Relaxed surfaces of Lu4GaS3 (I4/mmm)

Miller indices refer to the conventional cell with roughly a = 5.5 Å, c = 10.9 Å. A slab's termination, or an adsorbate's site, needn't be the most stable one. Unless it was free, the lattice is the bulk crystal's, which may come from another functional.

A (001) slab (3 Ga, 12 Lu and 9 S atoms), relaxed in r2SCAN+rVV10 with the first 8 atoms held:
24
Lattice="5.4533 0 0 0 5.4533 0 0 0 28.9051" pbc="T T F"
Lu 0 0 13.088
S 2.727 0 13.087
S 0 2.727 13.087
Lu 2.727 2.727 13.086
S 0 0 15.819
Lu 2.727 0 15.819
Lu 0 2.727 15.819
Ga 2.727 2.727 15.819
S 2.727 0 7.452
S 0 2.727 7.452
Lu 0 0 7.73
Lu 2.727 2.727 7.839
Lu 2.727 0 10.35
Lu 0 2.727 10.35
Ga 0 0 10.358
S 2.727 2.727 10.412
S 2.727 0 18.525
S 0 2.727 18.525
Lu 2.727 2.727 18.544
Lu 0 0 18.598
Lu 2.727 0 21.165
Lu 0 2.727 21.165
S 2.727 2.727 21.263
Ga 0 0 21.452

A (301) slab (12 Ga, 48 Lu and 36 S atoms), relaxed in r2SCAN+rVV10:
96
Lattice="5.4533 0 0 0 33.2444 0 0 0 25.9989" pbc="T T F"
S 2.727 0.624 7.487
Lu 0 0.697 7.794
S 0 3.237 8.032
S 2.727 19.909 7.98
Lu 2.727 3.203 8.207
Ga 2.727 5.955 8.217
Lu 0 19.908 8.171
Ga 0 22.61 8.255
Lu 0 5.916 8.572
Lu 2.727 22.544 8.567
S 0 8.62 8.942
S 2.727 25.265 8.937
Lu 2.727 8.563 9.14
Lu 0 25.201 9.144
S 2.727 11.255 9.287
S 0 27.905 9.32
Lu 0 11.204 9.625
Lu 2.727 27.835 9.644
S 0 13.86 9.851
S 2.727 30.494 9.873
Ga 2.727 16.594 9.975
Lu 2.727 13.844 10.05
Lu 0 30.469 10.115
Lu 2.727 33.197 10.22
Ga 0 33.193 10.336
Lu 0 16.513 10.382
Lu 2.727 19.29 10.62
S 0 19.305 10.698
Lu 0 2.696 10.757
S 2.727 2.699 10.758
Lu 2.727 5.432 11.064
Lu 0 22.056 11.062
S 0 5.412 11.169
S 2.727 22.035 11.16
Lu 0 8.096 11.671
S 2.727 8.091 11.688
S 0 24.719 11.692
Lu 2.727 24.725 11.673
Ga 0 10.766 12.233
Lu 2.727 10.784 12.162
Lu 0 27.399 12.182
Ga 2.727 27.393 12.245
Lu 0 13.465 12.596
S 2.727 13.485 12.619
Lu 2.727 30.082 12.632
S 0 30.096 12.691
Lu 2.727 16.193 12.89
S 0 16.175 13.021
S 2.727 32.797 12.978
Lu 0 32.779 13.109
S 2.727 18.876 13.307
S 0 2.243 13.38
Lu 2.727 2.263 13.403
Lu 0 18.89 13.367
Lu 0 4.943 13.837
Ga 2.727 4.962 13.766
Ga 0 21.579 13.754
Lu 2.727 21.573 13.817
S 0 7.636 14.311
Lu 2.727 7.631 14.328
Lu 0 24.247 14.326
S 2.727 24.253 14.307
S 2.727 10.315 14.829
S 0 26.937 14.839
Lu 0 10.296 14.935
Lu 2.727 26.916 14.937
S 0 13.029 15.241
Lu 2.727 13.032 15.242
S 2.727 29.667 15.301
Lu 0 29.682 15.378
Lu 2.727 32.459 15.617
Ga 2.727 15.779 15.663
Lu 0 15.775 15.779
Lu 0 1.884 15.949
Lu 2.727 18.503 15.884
Ga 0 32.378 16.024
S 2.727 1.868 16.148
S 0 18.478 16.126
Lu 2.727 4.524 16.374
Lu 0 21.137 16.354
S 0 4.472 16.712
S 2.727 21.067 16.679
Lu 0 7.165 16.859
Lu 2.727 23.771 16.855
S 2.727 7.108 17.056
S 0 23.707 17.062
Lu 2.727 9.811 17.427
Lu 0 26.428 17.432
Ga 2.727 26.362 17.744
Ga 0 9.772 17.782
Lu 0 12.525 17.792
Lu 2.727 29.064 17.828
S 2.727 12.49 17.967
S 0 29.063 18.018
Lu 2.727 15.03 18.205
S 0 15.103 18.512

A (101) slab (6 Ga, 24 Lu and 18 S atoms), relaxed in r2SCAN+rVV10:
48
Lattice="5.4533 0 0 0 12.2161 0 0 0 29.8794" pbc="T T F"
S 2.727 1.408 7.518
Lu 0 1.392 7.821
S 0 3.702 8.858
S 2.727 9.774 8.851
Lu 2.727 3.607 9.01
Lu 0 9.706 9.05
Ga 2.727 6.225 9.772
Ga 0 12.189 10.046
Lu 2.727 12.199 9.973
Lu 0 6.034 10.17
Lu 0 2.438 11.32
S 2.727 2.413 11.326
Lu 2.727 8.553 11.262
S 0 8.532 11.351
Lu 2.727 4.943 12.429
S 0 4.892 12.523
Lu 0 10.994 12.54
S 2.727 11.011 12.484
S 0 1.222 13.728
Lu 2.727 1.226 13.726
S 2.727 7.348 13.7
Lu 0 7.323 13.755
Lu 0 3.669 14.945
Ga 2.727 3.698 14.885
Lu 2.727 9.787 14.934
Ga 0 9.757 14.994
Lu 2.727 6.133 16.125
Lu 0 0.013 16.153
S 2.727 0.018 16.151
S 0 6.107 16.179
Lu 2.727 2.461 17.339
S 0 2.445 17.395
S 2.727 8.563 17.356
Lu 0 8.513 17.451
S 2.727 4.923 18.528
Lu 0 4.902 18.617
S 0 11.042 18.554
Lu 2.727 11.018 18.56
Lu 2.727 7.422 19.71
Ga 2.727 1.266 19.833
Lu 0 1.257 19.906
Ga 0 7.23 20.107
Lu 2.727 3.749 20.829
Lu 0 9.849 20.87
S 0 3.682 21.028
S 2.727 9.754 21.022
Lu 2.727 12.063 22.059
S 0 12.048 22.362

A (301) slab (6 Ga, 24 Lu and 18 S atoms), relaxed in r2SCAN+rVV10 with the first 20 atoms held:
48
Lattice="5.4533 0 0 -2.7267 16.6222 0 0 0 25.5507" pbc="T T F"
Lu 0 2.697 10.758
S 2.727 2.696 10.758
S 0 5.392 11.206
Lu 2.727 5.392 11.206
Lu 0 8.087 11.654
S 2.727 8.087 11.655
Ga 0 10.783 12.103
Lu 2.727 10.783 12.103
Lu 0 13.48 12.551
S 2.727 13.479 12.551
S 0 16.175 12.999
Lu 2.727 16.175 12.999
S 0 2.249 13.448
Lu 2.727 2.248 13.448
Lu 0 4.944 13.896
Ga 2.727 4.944 13.896
S 0 7.64 14.344
Lu 2.727 7.641 14.344
Lu 0 10.336 14.793
S 2.727 10.336 14.793
S 2.727 0.648 7.454
Lu 0 0.731 7.746
S 0 3.258 8.04
Lu 2.727 3.208 8.216
Ga 2.727 5.941 8.301
Lu 0 5.91 8.615
S 0 8.612 8.913
Lu 2.727 8.559 9.117
S 2.727 11.275 9.222
Lu 0 11.213 9.52
S 0 13.881 9.776
Lu 2.727 13.861 9.995
Lu 0 16.585 10.196
Ga 2.727 16.583 10.273
S 0 13.054 15.198
Lu 2.727 13.074 15.262
Lu 0 15.82 15.605
Lu 0 1.872 16.001
Ga 2.727 15.746 15.963
S 2.727 1.852 16.194
Lu 2.727 4.519 16.483
S 0 4.471 16.786
Lu 0 7.187 16.887
S 2.727 7.133 17.086
Lu 2.727 9.865 17.389
Ga 0 9.814 17.645
Lu 0 12.512 17.732
S 2.727 12.491 17.923

A (101) slab (3 Ga, 12 Lu and 9 S atoms), relaxed in r2SCAN+rVV10 with the first 8 atoms held:
24
Lattice="5.4533 0 0 -2.7267 6.108 0 0 0 28.6598" pbc="T T F"
S 0 4.891 12.5
Lu 2.727 4.891 12.5
S 0 1.228 13.72
Lu 2.727 1.227 13.719
Lu 0 3.674 14.94
Ga 2.727 3.674 14.94
Lu 0 0.012 16.16
S 2.727 0.011 16.16
S 2.727 1.412 7.503
Lu 0 1.388 7.804
S 0 3.705 8.84
Lu 2.727 3.59 9.005
Lu 2.727 0.016 10.013
Ga 2.727 6.105 10.025
Lu 0 2.443 11.317
S 2.727 2.429 11.33
Lu 2.727 2.428 17.41
S 0 2.47 17.356
Lu 0 4.927 18.634
S 2.727 4.94 18.555
Lu 0 1.355 19.726
Ga 2.727 1.178 20.036
Lu 2.727 3.745 20.853
S 0 3.67 21.028

A (105) slab (12 Ga, 48 Lu and 36 S atoms), relaxed in r2SCAN+rVV10:
96
Lattice="5.4533 0 0 0 29.3761 0 0 0 27.4156" pbc="T T F"
S 2.727 2.557 7.611
Lu 0 2.519 7.784
S 0 8.396 8.027
S 2.727 22.994 8.031
Lu 2.727 8.433 8.275
Lu 0 23.019 8.284
Ga 2.727 14.829 8.399
Ga 0 29.322 8.458
Lu 2.727 0.052 8.736
Lu 0 14.599 8.812
S 2.727 6.026 9.092
S 0 20.596 9.101
Lu 0 6.113 9.335
Lu 2.727 20.757 9.442
S 2.727 26.875 9.638
S 0 12.176 9.694
Lu 0 26.913 9.744
Lu 2.727 12.319 9.766
Lu 2.727 3.543 10.118
S 2.727 18.246 10.14
S 0 3.553 10.156
Lu 0 18.205 10.252
Lu 0 9.651 10.587
Ga 2.727 9.697 10.594
Ga 0 24.303 10.58
Lu 2.727 24.334 10.559
Lu 0 1.008 11.122
Lu 2.727 15.725 11.098
S 2.727 1.017 11.188
S 0 15.69 11.219
S 0 7.126 11.718
Lu 2.727 7.131 11.691
Lu 0 21.801 11.743
S 2.727 21.818 11.776
Lu 0 13.17 12.224
S 2.727 13.202 12.237
S 0 27.867 12.19
Lu 2.727 27.855 12.167
Lu 0 4.559 12.673
Ga 2.727 4.579 12.653
Ga 0 19.247 12.719
Lu 2.727 19.241 12.728
S 2.727 25.307 13.148
S 0 10.614 13.184
Lu 2.727 10.65 13.191
Lu 0 25.315 13.164
S 0 2.041 13.703
Lu 2.727 2.044 13.685
Lu 0 16.712 13.731
S 2.727 16.714 13.713
Lu 0 8.105 14.225
S 2.727 8.142 14.231
S 0 22.825 14.267
Lu 2.727 22.817 14.251
Lu 2.727 14.196 14.742
Lu 0 28.891 14.688
Ga 2.727 28.885 14.697
Ga 0 14.177 14.763
S 0 5.554 15.179
Lu 2.727 5.586 15.192
Lu 0 20.276 15.249
S 2.727 20.265 15.225
S 0 26.313 15.639
Lu 0 11.625 15.725
S 2.727 11.629 15.698
Lu 2.727 26.331 15.673
S 2.727 3.066 16.197
S 0 17.739 16.228
Lu 0 3.031 16.318
Lu 2.727 17.748 16.293
Ga 0 9.059 16.822
Lu 2.727 9.105 16.829
Ga 2.727 23.829 16.836
Lu 0 23.798 16.857
Lu 2.727 0.55 17.164
S 0 0.51 17.275
Lu 0 15.213 17.298
S 2.727 15.203 17.26
Lu 0 6.436 17.65
S 2.727 6.58 17.722
Lu 2.727 21.219 17.671
S 0 21.257 17.778
Lu 0 27.375 17.974
Lu 2.727 12.643 18.081
S 0 12.73 18.323
S 2.727 27.536 18.315
Lu 2.727 4.157 18.604
Lu 0 18.704 18.679
Ga 0 3.926 19.016
Ga 2.727 18.81 18.958
Lu 0 10.323 19.14
Lu 2.727 25.113 19.131
S 2.727 10.36 19.388
S 0 25.138 19.385
Lu 2.727 16.237 19.631
S 0 16.199 19.804

A (105) slab (6 Ga, 24 Lu and 18 S atoms), relaxed in r2SCAN+rVV10 with the first 20 atoms held:
48
Lattice="5.4533 0 0 -2.7267 14.6881 0 0 0 26.9091" pbc="T T F"
Lu 0 1.017 11.172
S 2.727 1.017 11.171
S 0 7.096 11.679
Lu 2.727 7.096 11.679
Lu 0 13.174 12.185
S 2.727 13.174 12.186
Lu 0 4.565 12.693
Ga 2.727 4.565 12.693
S 0 10.643 13.2
Lu 2.727 10.644 13.201
S 0 2.034 13.708
Lu 2.727 2.034 13.708
Lu 0 8.112 14.214
S 2.727 8.112 14.215
Ga 0 14.191 14.722
Lu 2.727 14.191 14.722
S 0 5.582 15.23
Lu 2.727 5.582 15.231
Lu 0 11.66 15.737
S 2.727 11.66 15.737
S 2.727 2.562 7.629
Lu 0 2.539 7.802
S 0 8.389 8.021
Lu 2.727 8.418 8.28
Ga 2.727 14.651 8.477
Lu 2.727 0.056 8.732
S 2.727 6.007 9.086
Lu 0 6.084 9.301
S 0 12.202 9.654
Lu 2.727 12.235 9.748
Lu 2.727 3.546 10.142
S 0 3.547 10.184
Ga 2.727 9.645 10.611
Lu 0 9.667 10.579
S 2.727 3.062 16.224
Lu 0 3.035 16.334
Ga 0 9.094 16.825
Lu 2.727 9.131 16.834
Lu 2.727 0.547 17.194
S 0 0.515 17.305
Lu 0 6.471 17.685
S 2.727 6.607 17.751
Lu 2.727 12.704 18.061
S 0 12.84 18.373
Lu 2.727 4.176 18.624
Ga 0 3.947 19.03
Lu 0 10.384 19.134
S 2.727 10.416 19.39

A (102) slab (6 Ga, 24 Lu and 18 S atoms), relaxed in r2SCAN+rVV10 with the first 24 atoms held:
48
Lattice="5.4533 0 0 0 15.4418 0 0 0 26.8226" pbc="T T F"
Lu 0 1.951 11.48
S 2.727 1.952 11.481
Lu 0 5.813 11.481
S 2.727 5.813 11.481
Lu 0 9.674 11.482
S 2.727 9.673 11.481
Lu 0 13.533 11.481
Ga 2.727 13.533 11.481
S 0 0.026 13.411
Lu 2.727 0.027 13.412
Ga 0 3.887 13.411
Lu 2.727 3.887 13.411
S 0 7.747 13.411
Lu 2.727 7.746 13.411
S 0 11.608 13.411
Lu 2.727 11.608 13.411
Lu 0 1.961 15.342
S 2.727 1.961 15.342
Lu 0 5.822 15.342
S 2.727 5.821 15.342
Lu 0 9.682 15.342
Ga 2.727 9.682 15.342
Lu 0 13.542 15.341
S 2.727 13.542 15.342
Ga 2.727 1.892 7.346
S 2.727 5.791 7.619
S 2.727 9.878 7.569
Lu 0 1.864 7.81
Lu 0 5.671 7.766
Lu 0 9.776 7.836
Lu 2.727 3.817 9.454
Ga 0 7.725 9.497
Lu 2.727 7.741 9.453
S 0 0.015 9.599
Lu 2.727 0.139 9.614
S 0 3.852 9.598
S 0 11.641 9.556
Lu 2.727 11.512 9.657
Lu 2.727 3.809 17.143
Lu 2.727 7.685 17.099
Lu 2.727 11.703 17.115
Lu 2.727 0.185 17.244
S 0 11.61 17.23
S 0 3.997 17.305
S 0 7.696 17.277
Ga 0 15.305 17.474
Lu 0 2.065 18.969
S 2.727 2.197 19.211

A (103) slab (8 Ga, 32 Lu and 24 S atoms), relaxed in r2SCAN+rVV10:
64
Lattice="5.4533 0 0 0 19.6759 0 0 0 27.3588" pbc="T T F"
Ga 0 0.046 7.334
Lu 2.727 19.587 7.81
S 2.727 13.381 8.33
S 0 3.776 8.364
Lu 2.727 3.599 8.493
Lu 0 13.463 8.567
S 0 7.673 9.113
S 2.727 17.406 9.175
Lu 0 17.563 9.206
Lu 2.727 7.649 9.313
Lu 0 1.489 9.791
S 0 11.292 9.882
S 2.727 1.483 9.964
Lu 2.727 11.43 10.094
Lu 0 5.329 10.542
Ga 2.727 5.313 10.593
Lu 2.727 15.128 10.577
Ga 0 15.181 10.574
Lu 0 9.085 11.401
S 2.727 9.098 11.44
S 0 18.944 11.441
Lu 2.727 18.917 11.437
S 0 3.046 12.116
Lu 2.727 3.051 12.185
Lu 0 12.902 12.189
S 2.727 12.907 12.216
S 0 6.793 12.924
Lu 2.727 6.835 12.923
S 2.727 16.615 12.912
Lu 0 16.673 12.899
Lu 0 0.786 13.668
Ga 2.727 0.769 13.695
Ga 0 10.608 13.664
Lu 2.727 10.591 13.69
Lu 0 4.541 14.436
S 2.727 4.584 14.435
S 0 14.438 14.447
Lu 2.727 14.38 14.46
S 0 18.146 15.143
Lu 0 8.326 15.174
S 2.727 8.331 15.243
Lu 2.727 18.151 15.17
S 0 2.279 15.919
Lu 0 12.135 15.922
S 2.727 12.109 15.918
Lu 2.727 2.292 15.958
Lu 2.727 6.047 16.817
Ga 0 6.064 16.766
Lu 0 15.925 16.782
Ga 2.727 15.872 16.785
Lu 0 19.622 17.264
S 0 9.894 17.394
S 2.727 0.084 17.477
Lu 2.727 9.888 17.567
Lu 0 3.728 18.046
S 2.727 3.704 18.246
Lu 2.727 13.49 18.153
S 0 13.646 18.184
Lu 2.727 17.59 18.791
Lu 0 7.778 18.865
S 2.727 7.601 18.995
S 0 17.672 19.029
Lu 0 11.466 19.549
Ga 2.727 11.331 20.025

A (103) slab (4 Ga, 16 Lu and 12 S atoms), relaxed in r2SCAN+rVV10 with the first 12 atoms held:
32
Lattice="5.4533 0 0 -2.7267 9.838 0 0 0 26.6021" pbc="T T F"
Lu 0 9.089 11.406
S 2.727 9.089 11.407
S 0 3.037 12.165
Lu 2.727 3.037 12.165
S 0 6.822 12.922
Lu 2.727 6.823 12.923
Lu 0 0.769 13.679
Ga 2.727 0.769 13.679
Lu 0 4.554 14.436
S 2.727 4.555 14.437
Lu 0 8.34 15.194
S 2.727 8.34 15.194
Ga 0 0.039 7.342
Lu 0 9.755 7.788
S 0 3.783 8.375
Lu 2.726 3.629 8.479
S 0 7.579 9.165
Lu 2.727 7.712 9.19
Lu 0 1.499 9.796
S 2.726 1.49 9.938
Lu 0 5.296 10.586
Ga 2.727 5.323 10.578
S 0 2.286 15.909
Lu 2.726 2.286 15.968
Ga 0 6.051 16.758
Lu 2.726 6.058 16.805
Lu 2.727 9.818 17.314
S 2.727 0.101 17.503
Lu -0.001 3.726 18.048
S 2.726 3.734 18.247
Lu 0 7.759 18.781
S 2.727 7.824 19.046
